Relaxed crystal structures

MgNiAs2O7 (P21/c), relaxed in r2SCAN+U:
{"group": "P2_1/c", "cell": {"a": 7.17, "b": 8.498, "c": 9.542, "beta": 114.28}, "sites": [["Mg", "4e", 0.234, 0.0686, 0.1115], ["Ni", "4e", 0.3105, 0.0648, 0.6784], ["As", "4e", 0.0501, 0.7346, 0.7357], ["As", "4e", 0.474, 0.7234, 0.037], ["O", "4e", 0.0187, 0.5941, 0.6054], ["O", "4e", 0.1486, 0.2456, 0.7143], ["O", "4e", 0.117, 0.5931, 0.1917], ["O", "4e", 0.2371, 0.6596, 0.9064], ["O", "4e", 0.3697, 0.239, 0.5537], ["O", "4e", 0.4498, 0.6029, 0.6121], ["O", "4e", 0.4757, 0.0749, 0.3376]]}

Gd2TiO5 (Pnma), relaxed in r2SCAN+U:
{"group": "Pnma", "cell": {"a": 10.488, "b": 3.745, "c": 11.347}, "sites": [["Gd", "4c", 0.1123, 0.25, 0.2224], ["Gd", "4c", 0.1367, 0.25, 0.5563], ["Ti", "4c", 0.1763, 0.25, 0.8796], ["O", "4c", 0.0111, 0.25, 0.845], ["O", "4c", 0.2242, 0.25, 0.0408], ["O", "4c", 0.2593, 0.25, 0.7303], ["O", "4c", 0.2656, 0.25, 0.3823], ["O", "4c", 0.4935, 0.25, 0.1047]]}

Fe2AlO2(BO3) (Pbam), relaxed in r2SCAN+U:
{"group": "Pbam", "cell": {"a": 9.604, "b": 12.112, "c": 2.927}, "sites": [["Fe", "2a", 0, 0, 0], ["Fe", "2d", 0, 0.5, 0.5], ["Fe", "4g", 0.0094, 0.2714, 0], ["Al", "4h", 0.2411, 0.8851, 0.5], ["B", "4h", 0.2427, 0.1362, 0.5], ["O", "4g", 0.1146, 0.8591, 0], ["O", "4g", 0.1332, 0.4138, 0], ["O", "4h", 0.115, 0.6376, 0.5], ["O", "4h", 0.1684, 0.0383, 0.5], ["O", "4h", 0.1748, 0.2364, 0.5]]}

K6Co2O7 (P21/c), relaxed in r2SCAN+U:
{"group": "P2_1/c", "cell": {"a": 6.551, "b": 9.07, "c": 11.023, "beta": 124.07}, "sites": [["K", "4e", 0.0808, 0.204, 0.2134], ["K", "4e", 0.3046, 0.5259, 0.0591], ["K", "4e", 0.4385, 0.1514, 0.0703], ["Co", "4e", 0.1883, 0.6428, 0.6357], ["O", "2a", 0, 0, 0], ["O", "4e", 0.0041, 0.1987, 0.4303], ["O", "4e", 0.2508, 0.5922, 0.8087], ["O", "4e", 0.4658, 0.6655, 0.6428]]}

Zn3Mn3(AsO4)4 (P21/c), relaxed in r2SCAN+U:
{"group": "P2_1/c", "cell": {"a": 8.439, "b": 5.286, "c": 15.87, "beta": 109.5}, "sites": [["Zn", "2a", 0, 0, 0], ["Zn", "4e", 0.2867, 0.0887, 0.2774], ["Mn", "2d", 0.5, 0, 0.5], ["Mn", "4e", 0.2118, 0.5317, 0.3775], ["As", "4e", 0.0323, -0.0017, 0.6437], ["As", "4e", 0.4149, 0.5201, 0.6084], ["O", "4e", 0.0089, 0.6838, 0.6224], ["O", "4e", 0.0822, 0.1807, 0.5713], ["O", "4e", 0.1579, 0.5862, 0.8462], ["O", "4e", 0.1787, 0.0686, 0.745], ["O", "4e", 0.2532, 0.5935, 0.5151], ["O", "4e", 0.3831, 0.5845, 0.7037], ["O", "4e", 0.4266, 0.2291, 0.8943], ["O", "4e", 0.4942, 0.7416, 0.8985]]}
